Relaxed surfaces of LaPt5 (P6/mmm)

Miller indices refer to the conventional cell with roughly a = 5.4 Å, c = 4.4 Å. A slab's termination, or an adsorbate's site, needn't be the most stable one. Unless it was free, the lattice is the bulk crystal's, which may come from another functional.

A (10-10) slab (3 La and 15 Pt atoms), relaxed in r2SCAN with the first 6 atoms held:
18
Lattice="4.3976 0 0 0 5.4243 0 0 0 28.1668" pbc="T T F"
Pt 2.199 0 12.518
La 0 2.712 12.518
Pt 0 0 14.083
Pt 2.199 1.356 14.866
Pt 2.199 4.068 14.866
Pt 0 2.712 15.649
Pt 2.199 2.712 7.774
La 0 0 8.09
Pt 0 2.712 9.261
Pt 2.199 1.369 10.16
Pt 2.199 4.055 10.16
Pt 0 0 10.979
La 0 0 17.136
Pt 2.199 2.712 17.207
Pt 2.199 1.324 19.463
Pt 0 2.712 19.456
Pt 2.199 4.1 19.463
Pt 0 0 19.919

A (10-10) slab (6 La and 30 Pt atoms), relaxed in r2SCAN:
36
Lattice="5.4243 0 0 0 8.7951 0 0 0 29.7326" pbc="T T F"
Pt 2.712 6.622 7.951
La 0 8.488 8.212
Pt 2.712 0.085 9.325
Pt 2.712 4.395 9.596
Pt 1.38 2.193 10.159
Pt 4.044 2.193 10.159
Pt 1.374 6.628 10.262
Pt 4.051 6.628 10.262
Pt 0 4.385 10.771
Pt 0 0.031 11.042
La 2.712 0.034 12.515
Pt 0 2.281 12.506
Pt 0 6.552 12.546
La 2.712 4.395 12.56
Pt 0 0.022 14.04
Pt 0 4.411 14.127
Pt 1.354 2.214 14.861
Pt 4.07 2.214 14.861
Pt 1.358 6.612 14.872
Pt 4.066 6.612 14.872
Pt 2.712 0.013 15.606
Pt 2.712 4.42 15.693
Pt 2.712 2.154 17.187
La 0 4.432 17.218
Pt 2.712 6.679 17.226
La 0 8.793 17.173
Pt 2.712 4.429 18.691
Pt 2.712 8.783 18.962
Pt 1.339 2.23 19.471
Pt 4.086 2.23 19.471
Pt 1.332 6.59 19.574
Pt 4.092 6.59 19.574
Pt 0 8.792 20.136
Pt 0 4.482 20.408
La 2.712 4.09 21.521
Pt 0 2.225 21.782

A (20-21) slab (10 La and 50 Pt atoms), relaxed in r2SCAN:
60
Lattice="10.3333 0 0 -2.8474 10.4682 0 0 0 25.9989" pbc="T T F"
La 0.007 0.007 8.245
Pt 2.226 9.068 8.646
Pt 3.652 3.775 8.68
Pt 6.977 0.516 8.931
Pt 1.205 2.919 8.875
Pt 4.837 8.313 8.945
Pt -0.323 8.564 8.868
Pt 6.242 3.045 8.96
Pt 5.485 5.77 8.97
Pt 8.82 2.431 9.199
Pt 7.413 7.609 9.191
La 3.861 1.049 9.949
La 2.42 6.28 9.928
Pt 7.572 4.87 10.418
Pt 6.028 10.073 10.641
Pt -0.266 4.127 10.893
Pt -0.989 6.769 10.883
Pt 0.407 1.536 10.983
Pt 4.95 4.16 11.015
Pt -1.723 9.352 10.976
Pt 3.462 9.37 10.98
Pt 2.321 3.449 11.28
Pt 0.873 8.66 11.285
La 7.502 2.107 11.95
La 6.106 7.216 11.946
Pt 0.882 5.86 12.594
Pt 2.305 0.628 12.656
Pt 4.203 2.543 12.997
Pt 3.479 5.162 12.999
Pt 8.646 5.162 12.999
Pt 2.755 7.781 13.001
Pt 2.055 10.396 12.999
Pt 7.222 10.396 12.999
Pt 4.653 9.696 13.343
Pt 6.076 4.464 13.405
La -0.544 8.218 14.049
La 0.851 3.108 14.053
Pt 6.085 1.664 14.714
Pt 4.637 6.875 14.719
Pt 3.495 0.955 15.019
Pt 8.681 0.972 15.023
Pt 2.008 6.165 14.984
Pt 6.551 8.789 15.016
Pt 7.947 3.556 15.116
Pt 7.224 6.197 15.106
Pt 0.93 0.252 15.358
Pt -0.614 5.455 15.581
La 4.538 4.044 16.071
La 3.097 9.275 16.05
Pt -0.455 2.716 16.808
Pt -1.863 7.893 16.8
Pt 1.473 4.555 17.029
Pt 0.716 7.279 17.039
Pt 7.281 1.761 17.131
Pt 2.121 2.012 17.054
Pt 5.752 7.406 17.124
Pt -0.019 9.809 17.068
Pt 3.305 6.549 17.318
Pt 4.732 1.256 17.353
La 6.951 10.318 17.754

A (11-21) slab (10 La and 50 Pt atoms), relaxed in r2SCAN:
60
Lattice="6.9829 0 0 -1.3253 13.9028 0 0 0 27.1821" pbc="T T F"
Pt -1.096 13.675 8.271
Pt 1.333 1.97 9.012
Pt -0.77 11.144 8.988
Pt 3.823 12.369 9.02
Pt 1.416 13.557 8.984
La 5.021 1.807 9.139
Pt 0.011 4.425 9.069
Pt 4.662 5.641 9.073
Pt 1.993 6.581 9.077
Pt 0.499 8.727 9.073
La 4.285 8.77 9.174
Pt 2.52 4.148 10.015
Pt 1.717 11.047 10.047
Pt 2.833 1.744 11.249
Pt 4.895 4.005 11.248
Pt 0.399 2.946 11.297
Pt 3.463 6.323 11.343
La -0.004 6.351 11.347
Pt 2.113 8.669 11.275
Pt -0.348 9.825 11.328
Pt 4.169 10.933 11.28
La -0.618 13.256 11.274
Pt 2.79 13.261 11.293
Pt 5.262 1.597 12.395
Pt 4.521 8.552 12.495
Pt 0.713 1.542 13.55
Pt 3.136 0.377 13.571
La 2.769 3.831 13.591
Pt 6.261 3.831 13.591
Pt 4.826 6.12 13.632
Pt 2.402 7.284 13.611
Pt -0.009 8.481 13.625
La 2.107 10.782 13.591
Pt 5.598 10.782 13.591
Pt 4.222 13.084 13.557
Pt -0.307 13.013 14.687
Pt 0.277 6.065 14.787
Pt 2.076 1.339 15.839
La 5.543 1.311 15.835
Pt 0.643 3.656 15.934
Pt 5.14 4.716 15.885
Pt 2.706 5.917 15.933
Pt 1.423 8.304 15.889
La 4.831 8.309 15.908
Pt 0.045 10.632 15.902
Pt 4.561 11.74 15.854
Pt 2.101 12.896 15.907
Pt 2.496 10.518 17.135
Pt 3.019 3.513 17.167
La 0.518 5.855 18.043
La -0.071 12.794 18.008
Pt 3.546 1.081 18.105
Pt 0.877 2.02 18.109
Pt 5.528 3.237 18.113
Pt 3.715 12.837 18.109
Pt 4.206 5.692 18.17
Pt 2.797 8.007 18.198
Pt 0.391 9.195 18.162
Pt 4.984 10.421 18.194
Pt 5.31 7.89 18.912

A (30-31) slab (14 La and 70 Pt atoms), relaxed in r2SCAN:
84
Lattice="5.4243 0 0 0 28.0082 0 0 0 25.9659" pbc="T T F"
Pt 2.712 1.984 7.997
Pt 2.712 8.708 8.644
Pt 1.318 10.986 8.657
Pt 4.106 10.986 8.657
Pt 0 22.757 8.673
Pt 1.402 25.038 8.678
Pt 4.022 25.038 8.678
La 0 3.883 8.878
La 2.712 18.174 8.887
Pt 2.712 27.328 8.902
Pt 0 13.269 8.979
Pt 0 20.25 9.228
Pt 2.712 6.25 9.341
Pt 2.712 13.145 9.5
Pt 0 27.103 9.667
Pt 1.329 15.358 9.941
Pt 4.095 15.358 9.941
Pt 0 17.638 9.924
Pt 2.712 3.678 10.015
La 0 8.421 10.065
La 2.712 22.522 10.051
Pt 1.372 1.308 10.187
Pt 4.053 1.308 10.187
Pt 2.712 10.388 10.813
Pt 0 24.454 10.846
Pt 0 21.81 11.431
Pt 2.712 7.779 11.488
Pt 2.712 17.096 11.505
Pt 1.345 19.455 11.458
Pt 4.079 19.455 11.458
Pt 1.364 5.415 11.582
Pt 4.06 5.415 11.582
La 0 12.359 11.57
La 2.712 26.419 11.6
Pt 0 3.098 11.689
Pt 2.712 14.408 12.086
Pt 0 0.427 12.278
La 0 16.525 12.886
Pt 2.712 21.237 12.928
Pt 0 7.234 13.002
Pt 1.356 9.569 12.983
Pt 4.068 9.569 12.983
Pt 2.712 11.904 12.964
Pt 1.356 23.573 12.983
Pt 4.068 23.573 12.983
Pt 0 25.909 13.037
La 2.712 2.613 13.08
Pt 2.712 18.711 13.688
Pt 0 4.73 13.88
Pt 2.712 16.041 14.277
La 2.712 6.779 14.396
Pt 1.348 13.723 14.384
Pt 4.076 13.723 14.384
La 0 20.728 14.366
Pt 0 2.042 14.461
Pt 0 11.359 14.478
Pt 2.712 25.336 14.535
Pt 1.367 27.691 14.508
Pt 4.057 27.691 14.508
Pt 2.712 22.692 15.12
Pt 0 8.75 15.153
Pt 1.341 17.83 15.779
Pt 4.084 17.83 15.779
La 2.712 10.717 15.901
La 0 24.624 15.915
Pt 2.712 1.5 16.042
Pt 1.383 3.78 16.025
Pt 4.042 3.78 16.025
Pt 0 15.46 15.951
Pt 2.712 20.043 16.299
Pt 0 5.994 16.466
Pt 0 12.888 16.625
Pt 2.712 26.897 16.738
Pt 2.712 5.869 16.987
La 0 0.964 17.078
La 2.712 15.255 17.087
Pt 0 19.818 17.064
Pt 1.394 8.152 17.309
Pt 4.031 8.152 17.309
Pt 0 10.43 17.322
Pt 1.31 22.109 17.288
Pt 4.114 22.109 17.288
Pt 2.712 24.389 17.293
Pt 0 17.154 17.969

A (11-20) slab (5 La and 25 Pt atoms), relaxed in r2SCAN with the first 12 atoms held:
30
Lattice="4.3976 0 0 0 9.3951 0 0 0 27.8446" pbc="T T F"
Pt 2.199 2.349 11.888
Pt 2.199 7.046 11.888
La 0 0 13.244
Pt 0 3.132 13.244
Pt 2.199 4.698 13.244
Pt 0 6.263 13.244
Pt 2.199 2.349 14.6
Pt 2.199 7.046 14.6
Pt 2.199 0 15.956
Pt 0 1.566 15.956
La 0 4.698 15.956
Pt 0 7.829 15.956
Pt 0 3.285 7.947
Pt 0 6.11 7.947
La 0 0 8.136
Pt 2.199 4.698 8.093
Pt 2.199 2.23 9.03
Pt 2.199 7.165 9.03
Pt 2.199 0 10.521
Pt 0 1.598 10.553
La 0 4.698 10.561
Pt 0 7.797 10.553
Pt 2.199 2.396 17.237
Pt 2.199 6.999 17.237
Pt 2.199 4.698 18.613
La 0 0 18.657
Pt 0 3.17 18.75
Pt 0 6.225 18.75
Pt 2.199 2.045 19.794
Pt 2.199 7.35 19.794

A (21-31) slab (14 La and 70 Pt atoms), relaxed in r2SCAN:
84
Lattice="10.3333 0 0 -4.6386 13.173 0 0 0 27.1647" pbc="T T F"
Pt 5.936 10.685 8.029
Pt 6.541 6.244 8.342
Pt 4.122 12.655 8.317
Pt 6.357 0.32 8.738
Pt 4.035 6.868 8.715
Pt 1.062 0.073 8.783
La 5.19 3.277 8.932
Pt -1.238 6.68 8.854
La 2.962 9.836 8.896
Pt 3.649 0.573 9.215
Pt 1.36 7.142 9.179
Pt 1.794 2.452 9.518
Pt -0.458 9.04 9.549
Pt -2.224 11.032 9.554
Pt 0.054 4.517 9.671
Pt 7.769 4.866 10.224
Pt 2.627 4.981 10.192
Pt 0.274 11.589 10.227
La 9.019 1.744 10.296
La 6.669 8.387 10.278
Pt 5.456 11.6 10.415
Pt 5.191 5.586 10.825
Pt 2.834 12.164 10.873
Pt 5.555 0.873 11.172
Pt 3.256 7.473 11.162
Pt 3.723 2.838 11.409
Pt 1.427 9.459 11.416
La 2.309 0.074 11.908
Pt 1.146 3.434 11.922
Pt 6.313 3.387 11.943
La 0.007 6.681 11.894
Pt -1.198 10.039 11.925
Pt 4.005 9.991 12.005
Pt 8.893 3.936 12.447
Pt 6.584 10.546 12.542
Pt 7.038 5.876 12.744
Pt 4.731 12.488 12.796
Pt 7.479 1.212 13.038
Pt 5.165 7.782 13.038
Pt -0.264 1.789 13.582
Pt 4.903 1.789 13.582
La 3.759 5.073 13.56
Pt -2.583 8.376 13.582
Pt 2.583 8.376 13.582
La 1.408 11.679 13.605
Pt 2.326 2.367 14.127
Pt 0.002 8.97 14.126
Pt 0.435 4.263 14.368
Pt -1.871 10.875 14.421
Pt -1.417 6.206 14.623
Pt -3.726 12.816 14.718
Pt 8.659 0.144 15.242
Pt 3.492 0.192 15.222
Pt 6.365 6.712 15.24
Pt 1.162 6.76 15.159
La 7.496 3.505 15.257
La 5.159 10.071 15.271
Pt 3.739 7.293 15.749
Pt 6.082 0.74 15.755
Pt 4.25 2.705 15.993
Pt 1.911 9.279 16.002
Pt 2.332 4.588 16.292
Pt -0.024 11.165 16.339
Pt -0.289 5.152 16.749
La 0.786 1.834 16.868
Pt 4.892 5.162 16.937
La -1.502 8.365 16.886
Pt -2.602 11.886 16.941
Pt 2.54 11.771 16.973
Pt 5.112 12.234 17.494
Pt 8.012 1.127 17.647
Pt 7.39 5.72 17.611
Pt 5.625 7.711 17.616
Pt 6.157 3.006 17.95
Pt 3.807 9.609 17.986
La 4.615 0.302 18.233
La 2.205 6.915 18.269
Pt 6.405 10.072 18.31
Pt 3.448 3.259 18.426
Pt 8.744 3.505 18.381
Pt 1.132 9.884 18.449
Pt 1.045 4.097 18.848
Pt -1.375 10.508 18.823
Pt -0.769 6.067 19.135

A (21-30) slab (12 La and 60 Pt atoms), relaxed in r2SCAN:
72
Lattice="8.7951 0 0 0 14.3512 0 0 0 26.293" pbc="T T F"
La 8.791 4.907 8.245
Pt 2.241 12.014 8.177
Pt 8.787 1.827 8.492
Pt 2.197 0.452 8.824
Pt 4.409 1.91 8.845
Pt 6.55 8.087 8.859
Pt 2.237 8.185 8.855
Pt 6.608 0.487 8.985
Pt 8.76 13.335 8.977
Pt 4.432 13.417 9.053
Pt 6.692 3.073 9.547
Pt 2.095 3.025 9.55
La 0.06 10.31 9.606
La 4.352 10.242 9.739
Pt 4.388 7.063 10.038
Pt 8.792 7.271 10.035
Pt 4.386 4.176 10.285
Pt 2.158 5.689 10.362
Pt 6.618 5.687 10.41
Pt 6.584 12.632 10.412
Pt 2.218 12.798 10.613
Pt 8.793 4.161 10.918
La 0.017 0.978 11.33
La 4.383 1.033 11.503
Pt 2.248 8.135 11.47
Pt 6.539 8.132 11.469
Pt 8.784 12.264 11.928
Pt 4.412 12.273 11.999
Pt 2.321 3.698 12.196
Pt 6.468 3.681 12.2
Pt 2.202 10.727 12.342
Pt 6.59 10.704 12.304
Pt 8.791 9.159 12.501
Pt 4.396 9.192 12.715
La 4.393 6.096 13.077
Pt 6.599 13.311 13.101
La 8.79 6.205 13.216
Pt 2.202 13.342 13.192
Pt 8.794 3.109 13.578
Pt 4.393 3.142 13.792
Pt 2.193 1.598 13.989
Pt 6.6 1.575 13.951
Pt 2.07 8.62 14.093
Pt 6.719 8.603 14.097
Pt 0.015 0.029 14.294
Pt 4.386 0.037 14.365
Pt 2.141 4.169 14.824
Pt 6.645 4.166 14.823
La 8.781 11.268 14.79
La 4.415 11.323 14.963
Pt 4.396 8.14 15.375
Pt 6.616 13.854 15.68
Pt 2.221 6.614 15.883
Pt 6.556 6.612 15.931
Pt 2.186 14.02 15.881
Pt 8.783 8.125 16.008
Pt 4.395 5.03 16.258
Pt 8.785 5.238 16.255
La 8.75 2.059 16.554
La 4.458 1.991 16.687
Pt 2.295 9.228 16.746
Pt 6.493 9.276 16.743
Pt 0.034 13.235 17.24
Pt 2.211 11.814 17.308
Pt 4.362 13.318 17.316
Pt 6.635 4.116 17.438
Pt 2.153 4.214 17.434
Pt 0.011 10.392 17.448
Pt 6.594 11.849 17.469
Pt 4.389 10.474 17.801
La 4.394 7.394 18.048
Pt 6.638 0.287 18.116

A (10-11) slab (10 La and 50 Pt atoms), relaxed in r2SCAN with the first 32 atoms held:
60
Lattice="5.4243 0 0 0 12.8694 0 0 0 31.6918" pbc="T T F"
Pt 0 0.719 12.1
Pt 2.712 7.154 12.1
Pt 1.356 2.793 13.171
Pt 4.068 2.793 13.171
La 0 6.011 13.171
Pt 1.356 9.228 13.171
Pt 4.068 9.228 13.171
La 2.712 12.445 13.171
Pt 2.712 4.868 14.241
Pt 0 11.302 14.241
Pt 0 1.079 14.776
Pt 2.712 7.513 14.776
Pt 0 3.724 15.311
Pt 2.712 10.159 15.311
La 2.712 2.581 16.381
Pt 1.356 5.799 16.381
Pt 4.068 5.799 16.381
La 0 9.016 16.381
Pt 1.356 12.233 16.381
Pt 4.068 12.233 16.381
Pt 0 1.438 17.451
Pt 2.712 7.873 17.451
Pt 0 4.084 17.986
Pt 2.712 10.519 17.986
Pt 2.712 0.295 18.521
Pt 0 6.73 18.521
Pt 1.356 2.369 19.591
Pt 4.068 2.369 19.591
La 2.712 5.587 19.591
Pt 1.356 8.804 19.591
Pt 4.068 8.804 19.591
La 0 12.021 19.591
Pt 2.712 11.4 8.153
Pt 2.712 1.573 8.451
Pt 0 8.177 8.569
Pt 0 10.814 8.605
Pt 2.712 4.09 8.975
Pt 1.336 6.21 9.918
Pt 4.088 6.21 9.918
La 2.712 9.302 9.932
La 0 3.022 9.951
Pt 1.353 12.683 10.003
Pt 4.071 12.683 10.003
Pt 2.712 1.885 11.068
Pt 0 8.278 11.1
Pt 0 10.924 11.519
Pt 2.712 4.527 11.57
Pt 2.712 10.872 20.644
Pt 0 4.415 20.674
Pt 0 7.088 21.138
Pt 2.712 0.733 21.236
Pt 2.712 3.393 21.769
Pt 0 9.699 21.939
La 0 1.999 22.479
La 2.712 8.47 22.607
Pt 1.303 11.921 22.637
Pt 4.121 11.921 22.637
Pt 1.393 5.434 22.765
Pt 4.032 5.434 22.765
Pt 0 7.542 23.706

A (0001) slab (4 La and 20 Pt atoms), relaxed in r2SCAN with the first 12 atoms held:
24
Lattice="5.4243 0 0 -2.7121 4.6975 0 0 0 31.0315" pbc="T T F"
La 0 0 12.218
Pt 2.712 1.566 12.218
Pt 0 3.132 12.218
Pt 2.712 0 14.416
Pt -1.356 2.349 14.416
Pt 1.356 2.349 14.416
La 0 0 16.615
Pt 2.712 1.566 16.615
Pt 0 3.132 16.615
Pt 2.712 0 18.814
Pt -1.356 2.349 18.814
Pt 1.356 2.349 18.814
Pt 2.712 1.566 7.8
Pt 0 3.132 7.8
La 0 0 8.016
Pt 2.712 0 10.024
Pt -1.356 2.349 10.024
Pt 1.356 2.349 10.024
Pt 2.712 1.566 20.965
Pt 0 3.132 20.965
La 0 0 21.287
Pt 2.712 0 23.143
Pt -1.356 2.349 23.143
Pt 1.356 2.349 23.143

A (11-22) slab (6 La and 30 Pt atoms), relaxed in r2SCAN:
36
Lattice="6.9829 0 0 0 9.3951 0 0 0 25.888" pbc="T T F"
Pt 0.416 7.127 7.988
Pt 2.7 6.102 8.715
Pt 2.656 3.258 8.817
Pt 6.174 9.37 8.876
La 2.884 9.319 8.951
Pt 5.174 7.051 9.51
Pt 5.15 2.217 9.584
Pt 0.711 1.69 10.215
La 0.569 4.712 10.343
Pt 4.274 4.68 10.332
Pt 0.656 7.804 10.467
Pt 3.095 7.026 11.218
Pt 3.1 2.373 11.263
Pt 2.017 0.024 12.082
La 5.578 0.042 12.079
Pt 5.518 3.139 12.146
Pt 5.519 6.261 12.118
Pt 0.987 2.365 12.896
Pt 1.001 7.062 12.992
Pt 3.453 7.836 13.742
Pt 3.452 1.564 13.77
La 3.393 4.74 13.809
Pt 6.954 4.722 13.806
Pt 5.871 7.07 14.625
Pt 5.876 2.328 14.67
Pt 1.332 3.107 15.421
La 1.419 0.014 15.545
Pt 4.697 9.377 15.556
Pt 1.277 6.387 15.673
Pt 3.821 6.914 16.304
Pt 3.797 2.353 16.378
La 6.087 4.621 16.937
Pt 2.797 4.672 17.012
Pt 6.315 7.955 17.071
Pt 6.271 1.404 17.173
Pt 1.572 2.43 17.9
